Relaxed structures: P21/c Ca3WO6(10-1) on F-43m InSb(110)

2 cells of Ca3WO6(10-1) on 3 of InSb(110), with [101] along [1-1-2]; the film is strained by +0.3% and −2.7% in the plane and +1.3% along its normal. The learned potential PET-MAD placed the film on the substrate, for up to three pairs of terminations. DFT then relaxed up to 6 Å on each side of the interface, with the rest of the substrate held and the rest of the film rigid, and the same atoms of each slab alone.

The interface (42 Ca, 30 In, 84 O, 30 Sb and 14 W atoms), relaxed in r2SCAN+rVV10:
200
Lattice="4.6157 6.5275 0 -9.2313 6.5275 0 0 0 56" pbc="T T F"
Sb -4.616 5.098 7.254
Sb 0 5.098 7.254
Sb -4.616 11.625 7.254
In -2.311 3.734 8.071
In 2.305 3.734 8.071
In -2.311 10.262 8.071
In -4.609 6.472 9.755
In 0.006 6.472 9.755
Sb -6.917 8.11 9.849
Sb -2.302 8.11 9.849
Sb 2.314 8.11 9.849
In -4.609 13 9.755
In -2.308 3.264 12.123
In 2.308 3.264 12.123
Sb -4.616 4.896 12.123
Sb 0 4.896 12.123
In -2.308 9.791 12.123
Sb -4.616 11.423 12.123
In 0 0 14.431
Sb -2.308 1.632 14.431
In -4.616 6.527 14.431
In 0 6.527 14.431
Sb -6.924 8.159 14.431
Sb -2.308 8.159 14.431
In -2.308 3.264 16.739
In 2.308 3.264 16.739
Sb -4.616 4.896 16.739
Sb 0 4.896 16.739
In -2.308 9.791 16.739
Sb -4.616 11.423 16.739
In 0 0 19.047
Sb -2.308 1.632 19.047
In -4.616 6.527 19.047
In 0 6.527 19.047
Sb -6.924 8.159 19.047
Sb -2.308 8.159 19.047
In -2.308 3.264 21.355
In 2.308 3.264 21.355
Sb -4.616 4.896 21.355
Sb 0 4.896 21.355
In -2.308 9.791 21.355
Sb -4.616 11.423 21.355
In 0 0 23.663
Sb -2.308 1.632 23.663
In -4.616 6.527 23.663
In 0 6.527 23.663
Sb -6.924 8.159 23.663
Sb -2.308 8.159 23.663
In -2.268 9.886 25.841
Sb -4.723 11.241 25.804
In -2.288 3.268 25.979
In 2.09 3.262 25.963
Sb -4.562 4.977 26.028
Sb -0.083 5.056 26.149
In 4.51 6.424 27.945
In -0.14 7.127 28.203
Sb -7.029 7.994 28.188
In -4.14 6.632 28.32
Sb -2.141 1.768 28.435
Sb -2.409 8.873 28.407
O 1.491 2.291 29.939
O -3.325 5.656 30.065
O -4.452 12.248 30.06
O -0.037 6.284 30.453
O -0.031 8.956 30.496
Ca -1.549 4.444 30.846
Ca 2.044 4.367 30.752
O -5.028 9.818 30.779
Ca -5.052 4.553 31.043
Ca -0.305 1.326 31.1
Ca -5.977 7.804 31.093
Ca -2.298 7.439 31.19
W 1.002 7.736 31.333
W -3.743 11.023 31.292
O -6.921 5.8 31.597
O 2.379 6.431 31.684
O -2.303 2.511 31.836
O -2.53 9.684 31.877
O 0.36 3.788 32.266
O -4.262 7.206 32.423
O -2.124 5.62 32.814
O 0.101 7.756 32.931
O -4.442 11.365 32.928
O -6.647 8.855 32.979
O 0.158 1.228 33.302
O -4.49 4.494 33.267
W 1.006 2.862 33.854
Ca -0.151 5.692 33.912
W -3.674 6.133 33.879
Ca 3.22 6.158 33.885
Ca -4.56 9.161 33.879
Ca -1.313 9.353 33.907
Ca -7.362 6.282 33.993
Ca -2.736 3.054 34.05
O 1.799 4.509 34.487
O -2.775 7.734 34.522
O -0.621 3.433 34.806
O -5.256 6.614 34.854
O -2.534 10.774 35.134
O 2.127 7.577 35.177
O -3.058 5.226 35.465
O -7.674 8.489 35.465
O 0.012 9.145 35.751
O -4.603 12.409 35.751
O -0.294 6.478 36.042
O -4.91 9.742 36.042
Ca -0.403 1.458 36.605
Ca -5.019 4.722 36.605
Ca -1.33 4.511 36.69
Ca -5.945 7.774 36.69
W 0.98 7.773 36.688
W -3.635 11.037 36.688
Ca 2.36 4.299 36.777
Ca -2.256 7.563 36.777
O -2.365 2.543 37.336
O -6.981 5.807 37.336
O 1.949 6.404 37.628
O -2.667 9.667 37.628
O 0.399 3.797 37.916
O -4.217 7.061 37.916
O -0.089 7.999 38.259
O -4.704 11.262 38.259
O -2.029 5.677 38.548
O -6.645 8.941 38.548
O 0.172 1.232 38.839
O -4.444 4.496 38.839
Ca 0.093 5.986 39.399
Ca -4.523 9.249 39.399
W 0.969 2.864 39.485
W -3.646 6.128 39.485
Ca 3.278 6.125 39.486
Ca -1.338 9.389 39.486
Ca -2.77 3.005 39.569
Ca -7.386 6.269 39.569
O 1.769 4.496 40.134
O -2.846 7.759 40.134
O -0.649 3.317 40.421
O -5.265 6.58 40.421
O 2.032 7.52 40.712
O -2.583 10.784 40.712
O -3.078 5.198 41.055
O -7.693 8.461 41.055
O -0.007 9.117 41.341
O -4.623 12.381 41.341
O -0.314 6.45 41.632
O -4.929 9.714 41.632
Ca -0.423 1.43 42.195
Ca -5.038 4.694 42.195
Ca -1.349 4.483 42.279
Ca -5.965 7.747 42.279
W 0.961 7.745 42.278
W -3.655 11.009 42.278
Ca 2.34 4.272 42.367
Ca -2.275 7.535 42.367
O -2.385 2.515 42.926
O -7 5.779 42.926
O 1.929 6.376 43.218
O -2.686 9.64 43.218
O 0.379 3.769 43.505
O -4.237 7.033 43.505
O -0.152 7.984 43.805
O -4.768 11.247 43.805
O -2.028 5.689 44.084
O -6.644 8.953 44.084
O 0.166 1.211 44.419
O -4.449 4.475 44.419
Ca 0.106 5.929 44.817
Ca -4.51 9.193 44.817
W 0.973 2.824 45.127
Ca -2.672 3.103 45.096
W -3.643 6.088 45.127
Ca 3.279 6.135 45.088
Ca -7.287 6.367 45.096
Ca -1.337 9.399 45.088
O 1.711 4.497 45.759
O -2.905 7.76 45.759
O -0.602 3.205 46.094
O -5.218 6.469 46.094
O 1.721 7.505 46.092
O -2.895 10.769 46.092
O -2.862 5.061 46.502
O -7.477 8.325 46.502
O -0.251 8.99 46.987
O -4.867 12.254 46.987
W 1.088 7.82 47.782
W -3.527 11.084 47.782
Ca 2.293 4.52 48.025
Ca -2.323 7.784 48.025
Ca 0.037 1.279 48.103
Ca -1.137 4.362 48.124
Ca -4.579 4.543 48.103
Ca -5.752 7.626 48.124
O -0.278 6.62 48.169
O -4.893 9.883 48.169
O -2.906 2.849 48.573
O -7.522 6.112 48.573
O 2.391 6.823 48.608
O -2.224 10.087 48.608
O 0.627 3.306 48.769
O -3.989 6.569 48.769

The strained slab of P21/c Ca3WO6(10-1) alone (42 Ca, 84 O and 14 W atoms), relaxed in r2SCAN+rVV10:
140
Lattice="4.6157 6.5275 0 -9.2313 6.5275 0 0 0 32" pbc="T T F"
O 1.296 2.409 6.731
O -3.32 5.673 6.731
O 0.216 6.129 6.928
O -0.469 8.684 6.888
O -4.399 9.393 6.928
O -5.085 11.948 6.888
O -2.416 2.368 7.329
O -7.032 5.632 7.329
Ca 1.882 4.437 7.389
Ca -1.562 4.621 7.357
Ca -2.734 7.701 7.389
Ca -6.178 7.885 7.357
Ca -0.374 1.2 7.458
Ca -4.989 4.463 7.458
W 0.831 7.69 7.712
W -3.785 10.954 7.712
O 2.178 6.529 8.51
O -2.437 9.793 8.51
O 0.161 3.918 8.986
O -4.455 7.182 8.987
O -2.081 5.797 9.388
O 0.194 8.001 9.398
O -6.697 9.061 9.388
O -4.422 11.265 9.398
O 0.224 1.215 9.728
O -4.391 4.479 9.728
W 0.953 2.894 10.361
Ca -0.015 5.877 10.387
Ca 3.267 6.106 10.404
W -3.663 6.158 10.361
Ca -4.63 9.14 10.387
Ca -1.348 9.369 10.404
Ca -2.791 3.042 10.662
Ca -7.407 6.306 10.662
O 1.758 4.507 11.069
O -2.857 7.771 11.069
O -0.662 3.292 11.404
O -5.278 6.556 11.404
O 2.084 7.525 11.675
O -2.531 10.789 11.675
O -3.067 5.216 11.982
O -7.683 8.48 11.982
O 0.003 9.136 12.268
O -4.612 12.399 12.268
O -0.303 6.469 12.558
O -4.919 9.733 12.558
Ca -0.412 1.448 13.121
Ca -5.027 4.712 13.121
Ca -1.339 4.501 13.206
Ca -5.954 7.765 13.206
W 0.971 7.764 13.205
W -3.644 11.027 13.205
Ca 2.351 4.29 13.294
Ca -2.265 7.554 13.294
O -2.374 2.534 13.852
O -6.989 5.798 13.852
O 1.94 6.394 14.145
O -2.676 9.658 14.145
O 0.39 3.788 14.432
O -4.226 7.051 14.432
O -0.098 7.99 14.775
O -4.713 11.253 14.775
O -2.038 5.668 15.065
O -6.654 8.931 15.065
O 0.163 1.223 15.355
O -4.453 4.487 15.355
Ca 0.084 5.976 15.916
Ca -4.532 9.24 15.916
W 0.96 2.855 16.002
W -3.655 6.118 16.002
Ca 3.269 6.116 16.003
Ca -1.347 9.38 16.003
Ca -2.779 2.996 16.085
Ca -7.395 6.26 16.085
O 1.76 4.486 16.65
O -2.855 7.75 16.65
O -0.658 3.307 16.937
O -5.274 6.571 16.937
O 2.023 7.511 17.228
O -2.592 10.774 17.228
O -3.087 5.188 17.572
O -7.702 8.452 17.572
O -0.016 9.108 17.857
O -4.632 12.371 17.857
O -0.323 6.441 18.148
O -4.938 9.705 18.148
Ca -0.432 1.421 18.711
Ca -5.047 4.684 18.711
Ca -1.358 4.473 18.796
Ca -5.974 7.737 18.796
W 0.952 7.736 18.794
W -3.664 11 18.794
Ca 2.332 4.262 18.883
Ca -2.284 7.526 18.883
O -2.393 2.506 19.442
O -7.009 5.77 19.442
O 1.92 6.367 19.734
O -2.695 9.63 19.734
O 0.37 3.76 20.022
O -4.246 7.024 20.022
O -0.161 7.974 20.321
O -4.777 11.238 20.321
O -2.037 5.68 20.601
O -6.653 8.944 20.601
O 0.157 1.202 20.936
O -4.458 4.466 20.936
Ca 0.097 5.92 21.333
Ca -4.519 9.184 21.333
W 0.964 2.815 21.643
Ca -2.681 3.094 21.613
W -3.651 6.079 21.643
Ca 3.27 6.126 21.604
Ca -7.296 6.357 21.613
Ca -1.346 9.39 21.604
O 1.702 4.487 22.276
O -2.914 7.751 22.276
O -0.611 3.196 22.611
O -5.227 6.459 22.611
O 1.712 7.496 22.609
O -2.904 10.759 22.609
O -2.871 5.051 23.018
O -7.486 8.315 23.018
O -0.26 8.981 23.503
O -4.876 12.245 23.503
W 1.079 7.811 24.299
W -3.536 11.075 24.299
Ca 2.284 4.511 24.541
Ca -2.332 7.775 24.541
Ca 0.028 1.27 24.619
Ca -1.146 4.353 24.641
Ca -4.588 4.534 24.619
Ca -5.761 7.617 24.641
O -0.287 6.61 24.685
O -4.902 9.874 24.685
O -2.915 2.839 25.089
O -7.531 6.103 25.089
O 2.382 6.814 25.124
O -2.233 10.078 25.124
O 0.618 3.296 25.285
O -3.998 6.56 25.285

The strained slab of P21/c Ca3WO6(10-1) alone (42 Ca, 84 O and 14 W atoms), relaxed in r2SCAN+rVV10:
140
Lattice="4.6157 6.5275 0 -9.2313 6.5275 0 0 0 33.6" pbc="T T F"
O -2.765 5.292 6.964
O -7.38 8.556 6.964
O -0.395 3.798 7.537
O -5.011 7.062 7.537
O -0.313 6.42 7.937
O -4.928 9.684 7.937
W -1.548 5.025 8.223
W -6.164 8.288 8.223
Ca 0.083 1.878 8.527
Ca -4.533 5.142 8.527
Ca 0.672 8.303 8.527
Ca -3.943 11.567 8.527
Ca 1.436 5.016 8.726
Ca -3.179 8.28 8.726
O -2.802 3.593 8.942
O -7.418 6.857 8.942
O 1.977 2.982 9.477
O 3.498 5.87 9.453
O -2.639 6.245 9.477
O -1.118 9.134 9.453
O -0.549 4.698 10.042
O -5.165 7.961 10.042
O 1.38 7.17 10.297
O -3.236 10.433 10.297
O -0.752 1.758 10.639
O -5.368 5.022 10.639
Ca -0.752 6.681 11.096
Ca -5.367 9.945 11.096
Ca -2.419 3.329 11.175
Ca -7.035 6.593 11.175
W 3.033 6.666 11.203
W -1.582 9.93 11.203
Ca 0.712 3.404 11.309
Ca -3.904 6.667 11.309
O 2.243 5.014 11.789
O -2.373 8.277 11.789
O 0.03 9.402 12.06
O -4.585 12.665 12.06
O -2.687 5.222 12.477
O -7.303 8.486 12.477
O 2.446 7.536 12.782
O -2.17 10.8 12.782
O -0.625 3.617 13.067
O -5.24 6.881 13.067
O -0.318 6.284 13.358
O -4.934 9.547 13.358
Ca -0.21 1.512 13.921
Ca -4.825 4.776 13.921
W -1.593 4.989 14.004
W -6.209 8.252 14.004
Ca 0.717 8.251 14.006
Ca -3.898 11.515 14.006
Ca 1.643 5.198 14.093
Ca -2.973 8.462 14.093
O -2.863 3.691 14.652
O -7.479 6.955 14.652
O 2.054 3.094 14.944
O -2.561 6.358 14.944
O 3.605 5.701 15.232
O -1.011 8.965 15.232
O -0.524 4.763 15.575
O -5.14 8.027 15.575
O 1.416 7.085 15.864
O -3.199 10.348 15.864
O -0.784 1.738 16.155
O -5.4 5.002 16.155
Ca -0.705 6.776 16.716
Ca -5.321 10.04 16.716
Ca 0.725 3.373 16.803
Ca -3.891 6.636 16.803
W 3.034 6.634 16.802
W -1.582 9.898 16.802
Ca -2.458 3.229 16.885
Ca -7.074 6.493 16.885
O 2.234 5.002 17.45
O -2.382 8.266 17.45
O 0.037 9.445 17.737
O -4.579 12.709 17.737
O -2.645 5.242 18.028
O -7.26 8.505 18.028
O 2.465 7.564 18.371
O -2.15 10.828 18.371
O -0.605 3.645 18.657
O -5.221 6.908 18.657
O -0.299 6.311 18.948
O -4.914 9.575 18.948
Ca -0.19 1.54 19.511
Ca -4.806 4.804 19.511
W -1.573 5.016 19.594
W -6.189 8.28 19.594
Ca 0.737 8.279 19.596
Ca -3.879 11.542 19.596
Ca 1.663 5.226 19.683
Ca -2.953 8.49 19.683
O -2.844 3.719 20.242
O -7.459 6.982 20.242
O 2.074 3.122 20.534
O -2.542 6.386 20.534
O 3.624 5.729 20.822
O -0.991 8.992 20.822
O -0.479 4.783 21.122
O -5.094 8.047 21.122
O 1.425 7.124 21.546
O -3.19 10.388 21.546
O -0.79 1.727 21.811
O -5.406 4.991 21.811
Ca 0.74 3.338 22.293
Ca -3.875 6.602 22.293
W 3.04 6.603 22.401
Ca -0.738 6.671 22.433
Ca -5.353 9.935 22.433
W -1.576 9.866 22.401
Ca -2.414 3.327 22.498
Ca -7.029 6.591 22.498
O 2.213 4.976 22.964
O -2.403 8.24 22.964
O 0.078 9.362 23.298
O -4.538 12.626 23.298
O -2.622 5.305 23.575
O -7.238 8.568 23.575
O -0.539 3.758 24.119
O -5.155 7.022 24.119
O 2.58 7.388 24.153
O -2.036 10.652 24.153
O -0.354 6.407 24.671
O -4.97 9.671 24.671
Ca 0.012 1.732 24.887
Ca -4.604 4.996 24.887
Ca 1.38 4.856 25.067
Ca -3.235 8.119 25.067
Ca 0.793 8.236 25.068
Ca -3.822 11.5 25.068
W -1.613 4.977 25.386
W -6.228 8.24 25.386
O -2.87 3.6 25.698
O -7.485 6.863 25.698
O 1.867 2.95 26.081
O -2.749 6.213 26.081
O -0.392 4.668 26.632
O -5.007 7.931 26.632
